Relaxed point defects in Sr2ZnO2Cu2Te2 (I4/mmm)

Each is one defect in a periodic cell, named by the atoms that it adds and removes. Nearby atoms may have rearranged, and its site needn't be the most stable one. Unless it was free, the lattice is the bulk crystal's, which may come from another functional.

One interstitial Sr atom (Cu18O18Sr19Te18Zn9, charge +1, atomic moments summing to 0.5 μB), loosely relaxed in r2SCAN:
82
Lattice="12.4539 0 0 0 12.4539 0 6.227 6.227 9.8461" pbc="T T T"
Zn 8.3 4.146 0.029
Zn 12.459 4.148 0.023
O 8.328 6.24 -0.001
O 12.427 6.248 0.006
O 2.046 8.316 0.005
Zn 4.149 8.295 0.011
O 6.255 8.309 0
Zn 4.148 12.448 0.021
Zn 4.148 4.152 0.078
O 4.144 2.015 0.173
O 2.023 4.162 0.186
O 6.275 4.157 0.18
O 4.147 6.276 0.193
Sr 10.367 10.394 1.262
Sr 10.374 2.095 1.477
Sr 10.37 6.246 1.505
Sr 2.059 10.383 1.483
Sr 6.212 10.383 1.482
Sr 2.08 2.117 1.649
Sr 6.195 2.111 1.65
Sr 2.08 6.233 1.671
Sr 6.195 6.232 1.666
Te 8.335 4.174 3.226
Te 12.411 4.178 3.243
Te 4.147 8.359 3.246
Te 4.14 12.42 3.208
Te 8.278 8.304 3.34
Te 12.46 8.325 3.341
Te 8.247 12.522 3.324
Te 12.5 12.515 3.343
Te 4.147 4.153 3.414
Cu 7.26 10.411 4.404
Cu 13.459 10.415 4.437
Cu 10.374 13.588 4.372
Cu 10.372 7.392 4.482
Sr 10.352 10.502 4.462
Cu 10.365 3.895 4.895
Cu 6.325 4.143 4.914
Cu 14.43 4.143 4.915
Cu 4.149 6.332 4.907
Cu 4.144 14.429 4.913
Cu 8.309 6.064 4.984
Cu 12.474 6.114 4.966
Cu 6.061 8.306 4.989
Cu 14.685 8.299 4.985
Cu 4.189 10.398 4.954
Cu 5.973 12.43 5.02
Cu 14.798 12.417 5.045
Cu 8.292 14.737 5.001
Cu 12.458 14.733 5.013
Te 6.24 6.233 6.528
Te 14.523 6.229 6.537
Te 6.236 14.503 6.533
Te 14.516 14.505 6.542
Te 10.387 6.128 6.637
Te 6.243 10.371 6.706
Te 14.551 10.358 6.694
Te 10.371 14.452 6.75
Te 10.388 10.347 7.276
Sr 16.62 16.589 8.021
Sr 16.624 8.276 8.198
Sr 16.619 12.438 8.222
Sr 8.305 16.577 8.203
Sr 12.473 16.575 8.201
Sr 8.294 8.231 8.321
Sr 12.483 8.239 8.32
Sr 12.494 12.443 8.342
Sr 8.281 12.449 8.354
O 16.606 6.218 9.732
O 16.602 14.547 9.742
O 6.205 16.604 9.731
O 14.54 16.608 9.734
Zn 6.233 6.229 9.767
Zn 14.522 6.231 9.766
O 6.219 8.28 9.83
O 14.542 8.281 9.829
O 16.607 10.377 9.831
Zn 6.227 14.523 9.772
Zn 14.527 14.521 9.769
O 10.377 16.598 9.826
O 8.285 18.646 9.824
O 12.465 18.655 9.828

One interstitial Cu atom (Cu19O18Sr18Te18Zn9, charge +1), loosely relaxed in r2SCAN:
82
Lattice="12.4539 0 0 0 12.4539 0 6.227 6.227 9.8461" pbc="T T T"
O 4.148 2.075 0.027
O 8.296 2.059 0.004
Zn 8.3 4.149 0.009
O 2.067 4.156 0.031
O 6.233 4.157 0.036
Zn 12.447 4.15 0.008
O 4.148 6.24 0.036
O 8.307 6.242 0.011
O 12.44 6.228 0.009
O 2.05 8.298 0.012
Zn 4.147 8.303 0.014
O 6.24 8.308 0.013
O 4.141 10.361 0
Zn 4.148 12.447 0.005
O 6.222 12.441 0.004
O 2.069 12.45 0
Zn 4.146 4.154 0.074
Sr 10.376 10.41 1.312
Sr 2.044 2.082 1.614
Sr 6.213 2.082 1.612
Sr 10.361 2.09 1.562
Sr 10.368 6.236 1.569
Sr 2.041 6.255 1.622
Sr 6.222 6.254 1.616
Sr 2.06 10.391 1.569
Sr 6.207 10.394 1.569
Te 4.117 4.165 3.275
Te 8.293 4.164 3.287
Te 12.419 4.168 3.291
Te 4.149 8.323 3.295
Te 8.349 8.356 3.32
Te 12.41 8.359 3.318
Te 8.328 12.442 3.291
Te 12.406 12.434 3.283
Te 4.133 12.451 3.284
Cu 10.279 10.21 4.208
Cu 6.18 4.131 4.908
Cu 10.346 4.086 4.914
Cu 14.505 4.146 4.908
Cu 4.16 6.221 4.912
Cu 8.394 6.225 4.912
Cu 12.419 6.231 4.909
Cu 6.228 8.369 4.902
Cu 14.517 8.363 4.901
Cu 4.123 10.393 4.919
Cu 7.966 10.432 4.895
Cu 6.195 12.387 4.89
Cu 14.501 12.375 4.891
Cu 8.379 14.541 4.892
Cu 12.395 14.528 4.887
Cu 4.175 14.552 4.903
Cu 10.41 7.938 4.961
Cu 12.594 10.428 4.989
Cu 10.374 12.547 4.967
Te 14.515 6.241 6.502
Te 6.268 6.253 6.496
Te 6.265 14.486 6.498
Te 14.518 14.495 6.488
Te 10.396 6.13 6.649
Te 6.178 10.372 6.628
Te 14.551 10.37 6.607
Te 10.381 14.516 6.596
Te 10.368 10.358 6.701
Sr 16.62 16.59 8.037
Sr 16.606 8.269 8.219
Sr 16.603 12.461 8.225
Sr 8.293 16.57 8.227
Sr 12.489 16.566 8.222
Sr 8.313 8.285 8.269
Sr 12.459 8.282 8.271
Sr 8.307 12.434 8.276
Sr 12.466 12.44 8.275
Zn 6.233 6.232 9.75
O 16.61 6.234 9.732
O 16.608 14.536 9.744
O 6.226 16.608 9.735
O 14.527 16.608 9.746
Zn 14.522 6.23 9.756
O 18.676 8.299 9.844
O 16.594 10.377 9.843
Zn 6.224 14.525 9.76
Zn 14.529 14.529 9.758

One interstitial Zn atom (Cu18O18Sr18Te18Zn10, charge +2), loosely relaxed in r2SCAN:
82
Lattice="12.4539 0 0 0 12.4539 0 6.227 6.227 9.8461" pbc="T T T"
O 4.147 2.07 0.044
O 8.306 2.066 0.016
O 12.447 2.061 0.018
O 2.065 4.151 0.044
O 6.228 4.154 0.043
Zn 8.306 4.151 0.014
Zn 12.447 4.15 0.016
O 4.148 6.234 0.042
O 8.306 6.24 0.015
O 12.45 6.241 0.016
O 2.059 8.306 0.019
Zn 4.148 8.307 0.016
O 6.236 8.308 0.016
O 2.058 12.448 0.018
Zn 4.148 12.448 0.016
O 6.234 12.45 0.014
Zn 4.146 4.152 0.113
Sr 10.365 10.389 1.213
Sr 2.045 2.071 1.628
Sr 6.218 2.083 1.627
Sr 10.362 2.091 1.56
Sr 10.372 6.231 1.558
Sr 2.051 6.251 1.63
Sr 6.229 6.257 1.627
Sr 2.071 10.384 1.562
Sr 6.209 10.393 1.559
Te 12.427 4.139 3.297
Te 4.139 4.162 3.287
Te 8.312 4.178 3.291
Te 4.168 8.328 3.298
Te 12.417 8.336 3.348
Te 8.385 8.392 3.341
Te 4.129 12.449 3.291
Te 8.323 12.427 3.322
Te 12.37 12.371 3.352
Zn 10.397 10.388 4.156
Cu 6.219 4.136 4.904
Cu 10.364 4.15 4.93
Cu 14.519 4.151 4.912
Cu 4.144 6.238 4.913
Cu 8.412 6.241 4.912
Cu 12.368 6.186 4.921
Cu 6.239 8.4 4.907
Cu 14.575 8.382 4.922
Cu 4.154 10.392 4.93
Cu 14.527 12.336 4.916
Cu 6.18 12.359 4.908
Cu 4.161 14.54 4.906
Cu 12.349 14.527 4.911
Cu 8.393 14.582 4.906
Cu 10.413 8.081 5.042
Cu 12.702 10.325 5.036
Cu 8.072 10.423 4.994
Cu 10.322 12.716 4.982
Te 6.27 6.262 6.478
Te 14.495 6.256 6.497
Te 6.271 14.481 6.481
Te 14.493 14.479 6.476
Te 6.196 10.378 6.641
Te 10.377 14.566 6.65
Te 10.386 6.172 6.655
Te 10.38 10.373 6.707
Te 14.587 10.367 6.662
Sr 16.617 16.588 7.968
Sr 16.62 8.262 8.216
Sr 16.617 12.472 8.22
Sr 8.282 16.595 8.222
Sr 12.492 16.592 8.217
Sr 8.308 8.287 8.297
Sr 12.469 8.287 8.298
Sr 8.306 12.448 8.301
Sr 12.469 12.448 8.295
Zn 6.23 6.23 9.725
Zn 14.522 6.233 9.725
O 16.605 6.234 9.72
Zn 6.231 14.524 9.725
Zn 14.522 14.523 9.72
O 16.604 14.531 9.715
O 6.224 16.603 9.716
O 14.521 16.603 9.72
O 16.608 10.382 9.844
O 10.372 16.602 9.844

One interstitial Zn atom (Cu18O18Sr18Te18Zn10, charge +1, atomic moments summing to 0.6 μB), relaxed in r2SCAN:
82
Lattice="12.4539 0 0 0 12.4539 0 6.227 6.227 9.8461" pbc="T T T"
O 8.313 2.066 0.003
O 12.45 2.069 0.002
Zn 8.304 4.148 0.017
Zn 12.456 4.148 0.016
O 8.312 6.23 0.003
O 12.449 6.228 0.001
O 2.071 8.306 0.002
Zn 4.15 8.299 0.015
O 6.229 8.304 0.002
O 2.066 12.441 0.004
Zn 4.151 12.45 0.017
O 6.235 12.442 0.003
O 4.15 2.055 0.067
O 2.062 4.151 0.062
O 6.244 4.15 0.067
O 4.149 6.238 0.062
Sr 10.369 10.382 1.425
Sr 10.37 2.097 1.547
Sr 6.207 10.384 1.549
Sr 2.085 2.118 1.621
Sr 6.185 2.119 1.622
Sr 2.085 6.218 1.622
Sr 6.186 6.219 1.622
Sr 10.37 6.241 1.56
Sr 2.062 10.384 1.558
Te 8.321 4.169 3.267
Te 12.415 4.168 3.275
Te 4.137 8.342 3.273
Te 8.267 8.262 3.287
Te 12.475 8.276 3.284
Te 4.139 12.439 3.262
Te 8.237 12.522 3.293
Te 12.501 12.499 3.293
Te 4.14 4.163 3.369
Zn 10.32 10.484 4.405
Cu 7.754 10.382 4.608
Cu 10.372 13.043 4.591
Cu 12.875 10.377 4.714
Cu 10.379 7.933 4.751
Cu 6.274 4.124 4.921
Cu 10.359 4.107 4.948
Cu 14.454 4.128 4.921
Cu 8.352 6.178 4.944
Cu 12.444 6.198 4.934
Cu 4.164 6.31 4.923
Cu 6.149 8.313 4.932
Cu 14.567 8.307 4.933
Cu 4.172 10.4 4.944
Cu 4.168 14.484 4.924
Cu 12.435 14.625 4.94
Cu 6.117 12.402 4.95
Cu 14.603 12.398 4.953
Cu 8.345 14.651 4.956
Te 6.251 6.225 6.528
Te 14.529 6.22 6.534
Te 6.252 14.498 6.535
Te 14.525 14.5 6.533
Te 10.393 6.181 6.607
Te 6.219 10.36 6.627
Te 14.568 10.355 6.615
Te 10.391 14.53 6.641
Te 10.411 10.326 6.912
Sr 16.622 16.583 8.137
Sr 16.622 8.267 8.222
Sr 16.619 12.444 8.23
Sr 8.305 16.589 8.229
Sr 12.484 16.587 8.224
Sr 8.301 8.255 8.282
Sr 12.496 8.253 8.283
Sr 8.304 12.445 8.283
Sr 12.493 12.446 8.283
Zn 6.231 6.225 9.806
Zn 14.529 6.224 9.813
O 16.609 6.226 9.796
Zn 10.38 10.375 9.844
O 16.608 10.378 9.836
Zn 6.232 14.52 9.791
Zn 14.526 14.52 9.8
O 16.607 14.523 9.788
O 6.228 16.598 9.789
O 10.376 16.603 9.836
O 14.526 16.598 9.795

O in place of one Sr atom (Cu18O19Sr17Te18Zn9, charge -2), loosely relaxed in r2SCAN:
81
Lattice="12.4539 0 0 0 12.4539 0 6.227 6.227 9.8461" pbc="T T T"
O 2.024 8.295 0.045
Zn 12.398 8.29 0.031
O 10.289 8.387 0.048
O 4.077 2.119 0.143
O 12.468 2.076 0.134
O 10.336 4.076 0.11
O 2.006 4.161 0.057
Zn 12.404 4.17 0.076
Zn 4.215 8.228 0.109
O 4.102 10.351 0.095
O 12.445 10.368 0.081
O 8.289 10.531 0.119
O 2.063 12.445 0.108
Zn 12.471 12.449 0.14
O 6.102 12.479 0.11
O 10.442 12.469 0.144
O 8.295 1.999 0.19
Zn 4.211 4.237 0.167
Zn 8.24 8.267 0.166
Zn 4.086 12.455 0.156
Zn 8.28 12.491 0.211
Zn 8.231 4.182 0.251
Sr 2.051 6.209 1.551
Sr 10.302 6.209 1.578
Sr 2.044 2.088 1.727
Sr 6.162 2.09 1.715
Sr 2.061 10.299 1.678
Sr 6.19 10.373 1.653
Sr 10.338 10.39 1.699
Sr 10.363 2.063 1.764
Te 4.307 8.093 3.123
Te 12.38 8.185 3.223
Te 4.163 4.183 3.262
Te 8.221 4.201 3.319
Te 12.414 4.162 3.343
Te 8.254 8.28 3.296
Te 8.252 12.452 3.387
Te 4.085 12.339 3.493
Te 12.469 12.335 3.472
Cu 14.61 8.151 4.499
Cu 14.565 4.504 4.836
Cu 4.061 10.003 4.84
Cu 10.287 4.08 4.943
Cu 10.314 8.406 4.926
Cu 12.412 10.069 4.943
Cu 4.1 14.591 4.915
Cu 6.165 4.239 4.964
Cu 4.201 6.177 4.955
Cu 12.46 6.188 4.987
Cu 8.228 6.254 4.951
Cu 6.192 8.288 4.955
Cu 8.326 10.318 4.977
Cu 6.229 12.525 5.03
Cu 10.305 12.539 4.993
Cu 14.495 12.977 4.986
Cu 12.378 14.516 4.966
Cu 8.359 14.593 4.964
Te 10.339 6.255 6.549
Te 14.502 9.976 6.464
Te 14.544 6.471 6.553
Te 6.155 10.366 6.564
Te 10.396 10.407 6.607
Te 6.193 14.597 6.587
Te 14.514 14.973 6.554
Te 6.218 6.268 6.652
Te 10.386 14.543 6.65
O 14.416 11.948 6.773
Sr 16.434 12.498 8.136
Sr 8.262 12.446 8.232
Sr 8.313 16.58 8.336
Sr 12.425 16.696 8.318
Sr 12.373 8.272 8.37
Sr 16.627 8.3 8.443
Sr 8.308 8.353 8.361
Sr 16.588 16.672 8.367
Sr 12.537 12.46 8.566
O 10.24 12.446 9.727
O 12.477 10.236 9.801
O 14.654 12.436 9.833
O 18.594 12.462 9.826
O 12.499 14.698 9.766

O in place of one Sr atom (Cu18O19Sr17Te18Zn9, charge -4), loosely relaxed in r2SCAN:
81
Lattice="12.4539 0 0 0 12.4539 0 6.227 6.227 9.8461" pbc="T T T"
O 1.969 0.027 0.001
O 10.325 0.055 0.016
O 12.401 2.135 0.019
O 0.028 6.198 0.022
Zn 4.154 8.303 0.029
O 12.413 10.468 0.001
O 6.257 12.423 0.019
O 4.029 1.983 0.073
O 2.062 4.114 0.09
Zn 12.423 4.18 0.132
O 10.457 8.408 0.062
O 8.346 10.392 0.09
Zn 8.276 12.484 0.123
Zn 4.064 4.213 0.201
Zn 8.245 8.384 0.211
O 8.284 2.043 0.281
O 5.963 4.036 0.306
O 10.408 4.174 0.292
O 8.413 6.481 0.326
Zn 8.21 4.259 0.469
Sr 6.102 2.045 1.644
Sr 2.023 2.058 1.625
Sr 2.056 6.239 1.578
Sr 2.065 10.385 1.619
Sr 6.22 10.404 1.577
Sr 10.395 10.43 1.621
Sr 10.408 6.351 1.662
Sr 10.298 2.153 1.762
Te 4.564 7.884 2.937
Te 12.393 12.513 3.232
Te 8.094 4.36 3.259
Te 12.517 8.3 3.263
Te 4.149 12.398 3.257
Te 4.018 4.03 3.406
Te 12.39 4.194 3.426
Te 8.426 8.432 3.418
Te 8.262 12.519 3.424
Cu 14.924 8.04 4.394
Cu 4.429 9.994 4.396
Cu 10.101 4.277 4.911
Cu 4.165 6.154 4.921
Cu 6.302 8.286 4.925
Cu 12.359 10.462 4.861
Cu 14.446 12.548 4.853
Cu 8.175 14.807 4.913
Cu 6.119 4.199 4.998
Cu 8.246 6.334 4.994
Cu 12.462 6.326 4.971
Cu 10.541 8.551 4.998
Cu 6.131 12.426 4.965
Cu 10.421 12.467 4.974
Cu 3.898 14.377 4.985
Cu 12.439 14.486 4.97
Cu 14.451 3.955 5.051
Cu 8.505 10.467 5.051
Te 14.751 10.16 5.798
Te 14.549 6.258 6.528
Te 6.206 10.361 6.538
Te 10.287 14.619 6.513
Te 6.168 6.287 6.627
Te 10.38 6.353 6.566
Te 6.096 14.51 6.563
Te 10.519 10.526 6.718
Te 14.384 14.385 6.706
Sr 8.231 12.483 8.201
Sr 12.424 16.675 8.201
Sr 8.314 8.349 8.291
Sr 12.777 8.721 8.271
Sr 16.206 12.154 8.288
Sr 16.555 16.588 8.286
Sr 8.249 16.65 8.274
Sr 16.43 8.484 8.411
O 14.291 10.63 8.43
Sr 12.523 12.387 8.923
O 10.128 12.522 9.724
O 12.394 14.782 9.728
Zn 10.368 6.257 9.816
Zn 18.613 6.291 9.829
Zn 18.645 14.539 9.817
O 8.212 14.614 9.839
O 10.29 16.693 9.839

O in place of one Sr atom (Cu18O19Sr17Te18Zn9, charge -3, atomic moments summing to 0.7 μB), loosely relaxed in r2SCAN:
81
Lattice="12.4539 0 0 0 12.4539 0 6.227 6.227 9.8461" pbc="T T T"
Zn 4.14 0.066 0.03
O 6.154 4.045 0.039
O 8.409 6.302 0.04
Zn 12.387 8.313 0.032
O 4.033 2.106 0.125
O 12.443 2.09 0.07
O 2.006 4.17 0.092
Zn 4.157 8.293 0.116
O 2.021 8.353 0.052
O 10.347 8.42 0.124
O 4.1 10.431 0.05
O 8.284 10.445 0.089
O 12.442 10.416 0.055
O 2.037 12.466 0.056
O 10.362 12.463 0.067
Zn 12.418 12.489 0.071
Zn 4.141 4.201 0.153
Zn 8.243 4.213 0.169
Zn 12.428 4.178 0.161
Zn 8.249 8.313 0.152
Zn 8.275 12.477 0.154
O 8.295 2.015 0.288
O 10.439 4.159 0.291
Sr 6.152 2.138 1.621
Sr 2.042 6.262 1.593
Sr 10.316 6.303 1.622
Sr 6.192 10.412 1.589
Sr 2.029 2.131 1.669
Sr 2.051 10.405 1.682
Sr 10.322 10.426 1.666
Sr 10.287 2.166 1.764
Te 4.311 8.137 3.08
Te 4.102 4.194 3.33
Te 8.131 4.324 3.281
Te 12.42 8.293 3.272
Te 8.263 8.355 3.33
Te 4.168 12.494 3.272
Te 12.355 12.557 3.278
Te 12.382 4.228 3.419
Te 8.227 12.525 3.419
Cu 14.716 8.11 4.692
Cu 4.344 10.193 4.692
Cu 12.047 10.42 4.721
Cu 14.491 12.857 4.724
Cu 14.491 3.988 4.947
Cu 4.259 6.28 4.929
Cu 6.176 8.195 4.931
Cu 10.323 8.462 4.935
Cu 3.991 14.589 4.932
Cu 6.143 4.122 4.99
Cu 10.135 4.215 4.96
Cu 8.33 6.313 4.989
Cu 12.54 6.336 5.014
Cu 8.46 10.417 4.954
Cu 6.125 12.364 5.012
Cu 10.315 12.404 5.001
Cu 12.502 14.593 5.001
Cu 8.24 14.773 4.959
Te 14.449 10.454 5.775
Te 6.244 6.205 6.642
Te 10.409 6.327 6.591
Te 14.625 6.254 6.555
Te 6.2 10.288 6.561
Te 6.128 14.494 6.588
Te 10.349 14.557 6.555
Te 10.41 10.425 6.725
Te 14.483 14.5 6.724
O 14.804 10.105 8.084
Sr 12.758 8.502 8.206
Sr 16.405 12.151 8.208
Sr 12.437 16.673 8.25
Sr 8.307 8.316 8.34
Sr 8.238 12.47 8.252
Sr 8.306 16.6 8.326
Sr 16.592 16.599 8.339
Sr 16.534 8.376 8.4
Sr 12.447 12.461 8.738
O 12.423 6.276 9.83
O 10.188 12.473 9.767
O 18.633 12.485 9.831
O 12.431 14.72 9.763

O in place of one Cu atom (Cu17O19Sr18Te18Zn9, charge -1), loosely relaxed in r2SCAN:
81
Lattice="12.4539 0 0 0 12.4539 0 6.227 6.227 9.8461" pbc="T T T"
Zn 0.091 0.021 0.03
O 0.078 2.089 0.028
O 12.44 6.24 0.023
O 8.346 6.255 0.036
Zn 12.448 8.332 0.027
Zn 8.358 8.36 0.013
O 0.061 10.417 0.017
O 8.289 2.024 0.075
O 10.384 4.133 0.071
Zn 8.35 4.158 0.058
Zn 12.453 4.173 0.079
O 10.404 8.351 0.072
O 8.308 10.486 0.069
Zn 8.301 12.481 0.064
O 10.463 12.487 0.076
Sr 2.109 2.186 1.525
Sr 2.107 10.295 1.512
Sr 6.166 2.132 1.583
Sr 2.062 6.25 1.583
Sr 6.239 6.278 1.582
Sr 6.161 10.39 1.572
Sr 10.403 6.251 1.664
Sr 10.367 1.989 1.79
Sr 10.409 10.586 1.797
O 10.934 12.542 3.237
Te 12.478 4.091 3.307
Te 4.165 4.178 3.298
Te 8.294 4.195 3.306
Te 4.164 8.305 3.315
Te 12.47 8.308 3.342
Te 8.299 8.36 3.27
Te 3.927 12.459 3.263
Te 7.895 12.495 3.404
Te 12.939 12.471 3.409
Cu 6.238 4.196 4.934
Cu 10.384 4.166 4.911
Cu 14.546 4.203 4.928
Cu 12.527 6.144 4.906
Cu 4.18 6.223 4.941
Cu 8.327 6.299 4.919
Cu 6.267 8.337 4.933
Cu 10.308 8.313 4.919
Cu 14.554 8.347 4.942
Cu 4.19 10.395 4.931
Cu 12.809 10.393 4.931
Cu 8.356 10.37 4.971
Cu 5.81 12.482 5.045
Cu 9.901 12.543 5.003
Cu 4.104 14.537 4.957
Cu 8.347 14.635 4.997
Cu 14.788 12.462 5.335
Te 10.537 10.452 6.424
Te 10.422 6.258 6.526
Te 10.471 14.544 6.536
Te 6.256 6.259 6.561
Te 14.58 6.257 6.586
Te 6.258 10.389 6.582
Te 6.208 14.585 6.571
Te 14.555 14.63 6.639
Te 14.664 10.322 6.706
Sr 12.49 8.313 8.243
Sr 8.363 8.355 8.179
Sr 8.328 12.477 8.187
Sr 12.56 12.478 8.217
Sr 8.333 16.599 8.167
Sr 12.491 16.631 8.227
Sr 16.644 12.496 8.318
Sr 16.687 8.283 8.379
Sr 16.65 16.644 8.361
Zn 10.372 6.239 9.739
O 8.388 6.259 9.724
Zn 10.405 14.519 9.674
O 12.361 6.25 9.829
O 10.396 8.404 9.785
O 8.325 10.45 9.787
Zn 10.416 10.442 9.771
O 12.516 10.412 9.84
O 10.431 12.483 9.801
O 8.282 14.497 9.808
O 12.52 14.56 9.837
O 10.382 16.551 9.795

O in place of one Cu atom (Cu17O19Sr18Te18Zn9, charge -3), loosely relaxed in r2SCAN:
81
Lattice="12.4539 0 0 0 12.4539 0 6.227 6.227 9.8461" pbc="T T T"
O 0.075 2.09 0.017
O 8.298 2.083 0.025
Zn 4.182 4.171 0.021
Zn 0.036 8.305 0.046
O 10.444 8.296 0.021
O 10.409 12.451 0.035
Zn 8.326 4.171 0.13
O 10.408 4.169 0.053
O 4.168 6.2 0.118
O 2.039 8.305 0.118
O 6.316 8.308 0.099
O 4.146 10.416 0.112
Zn 8.314 12.447 0.086
Zn 12.487 12.469 0.145
Zn 12.489 4.153 0.153
Sr 2.112 2.102 1.612
Sr 6.236 2.12 1.578
Sr 10.427 6.248 1.63
Sr 2.117 6.281 1.634
Sr 6.195 6.324 1.603
Sr 6.151 10.319 1.57
Sr 2.119 10.372 1.621
Sr 10.424 10.411 1.6
Sr 10.35 2.094 1.891
Te 8.16 12.314 3.04
Te 8.221 4.354 3.135
Te 12.579 12.45 3.205
Te 4.205 4.176 3.301
Te 12.589 4.189 3.254
Te 12.44 8.327 3.34
Te 8.332 8.354 3.296
Te 4.191 12.501 3.303
Te 4.155 8.332 3.375
O 9.98 14.419 4.225
Cu 8.052 14.568 4.609
Cu 10.359 12.495 4.687
Cu 10.61 3.733 4.925
Cu 6.322 4.145 4.896
Cu 4.173 6.231 4.939
Cu 12.55 6.207 4.925
Cu 8.258 6.326 4.914
Cu 6.271 8.258 4.93
Cu 14.501 8.276 4.939
Cu 4.2 10.467 4.93
Cu 8.341 10.503 4.902
Cu 12.593 10.482 4.892
Cu 6.326 12.41 4.893
Cu 14.586 12.396 4.939
Cu 14.622 4.162 4.961
Cu 10.342 8.242 5.003
Cu 4.132 14.581 4.977
Te 10.437 10.441 6.449
Te 10.395 6.109 6.459
Te 6.27 10.355 6.549
Te 6.31 14.504 6.493
Te 14.522 14.504 6.529
Te 6.247 6.219 6.577
Te 14.588 6.238 6.588
Te 14.606 10.343 6.581
Te 10.466 14.5 7.021
Sr 8.357 8.291 8.239
Sr 12.474 8.289 8.218
Sr 12.545 12.418 8.245
Sr 12.538 16.602 8.229
Sr 16.652 16.573 8.237
Sr 8.328 12.42 8.27
Sr 16.658 12.444 8.251
Sr 8.321 16.599 8.265
Sr 16.657 8.299 8.429
Zn 10.408 14.532 9.638
O 8.345 6.25 9.808
Zn 10.401 6.222 9.831
O 12.453 6.229 9.753
O 10.415 8.312 9.827
O 8.353 10.367 9.826
O 12.467 10.379 9.788
O 6.255 12.444 9.831
O 14.587 12.472 9.805
Zn 14.578 14.535 9.819
O 6.247 16.615 9.817
O 14.596 16.594 9.771

O in place of one Cu atom (Cu17O19Sr18Te18Zn9, charge -2, atomic moments summing to 0.8 μB), loosely relaxed in r2SCAN:
81
Lattice="12.4539 0 0 0 12.4539 0 6.227 6.227 9.8461" pbc="T T T"
O 0.064 2.094 0.023
O 8.306 2.087 0.023
O 2.124 4.144 0.003
Zn 4.182 4.174 0.015
O 10.409 4.165 0.046
O 0.032 6.214 0.002
O 10.448 8.3 0.024
Zn 4.182 12.451 0.019
O 10.411 12.462 0.034
Zn 8.33 4.169 0.094
Zn 12.485 4.152 0.118
O 4.168 6.219 0.071
Zn 0.04 8.311 0.059
O 2.052 8.306 0.107
O 6.309 8.317 0.083
O 4.158 10.413 0.104
Zn 8.328 12.456 0.068
Zn 12.491 12.469 0.131
Sr 2.101 2.113 1.621
Sr 6.235 2.125 1.576
Sr 2.103 6.276 1.638
Sr 6.194 6.322 1.593
Sr 10.426 6.252 1.625
Sr 6.172 10.337 1.585
Sr 2.121 10.378 1.634
Sr 10.423 10.414 1.6
Sr 10.363 2.098 1.784
Te 8.176 12.335 3.099
Te 8.238 4.348 3.171
Te 12.576 12.47 3.214
Te 4.182 4.178 3.296
Te 12.524 4.175 3.322
Te 12.452 8.349 3.324
Te 8.334 8.364 3.281
Te 4.187 12.512 3.295
Te 4.164 8.335 3.371
O 9.994 14.377 4.184
Cu 8.036 14.571 4.591
Cu 10.351 12.468 4.668
Cu 10.478 3.635 4.943
Cu 6.28 4.135 4.901
Cu 4.191 6.23 4.941
Cu 8.276 6.348 4.923
Cu 12.588 6.268 4.914
Cu 6.282 8.262 4.931
Cu 14.503 8.274 4.937
Cu 4.201 10.476 4.927
Cu 8.33 10.473 4.917
Cu 12.588 10.498 4.897
Cu 6.283 12.421 4.913
Cu 14.581 12.398 4.938
Cu 14.599 4.161 4.96
Cu 10.358 8.206 4.976
Cu 4.154 14.586 4.979
Te 10.418 6.06 6.443
Te 10.432 10.41 6.451
Te 6.324 14.513 6.512
Te 14.528 14.511 6.528
Te 6.257 6.211 6.577
Te 14.599 6.236 6.597
Te 14.603 10.343 6.576
Te 6.272 10.357 6.558
Te 10.454 14.508 6.99
Sr 8.366 8.281 8.248
Sr 12.477 8.28 8.221
Sr 12.555 12.412 8.243
Sr 16.658 12.45 8.25
Sr 12.554 16.6 8.246
Sr 16.658 16.571 8.238
Sr 8.326 12.416 8.28
Sr 8.322 16.605 8.282
Sr 16.662 8.297 8.376
Zn 10.41 14.547 9.662
O 12.469 6.229 9.786
O 8.349 6.251 9.82
O 10.419 8.31 9.823
O 12.467 10.383 9.8
O 14.584 12.468 9.815
Zn 14.583 14.535 9.824
O 6.252 16.619 9.823
O 14.596 16.603 9.802
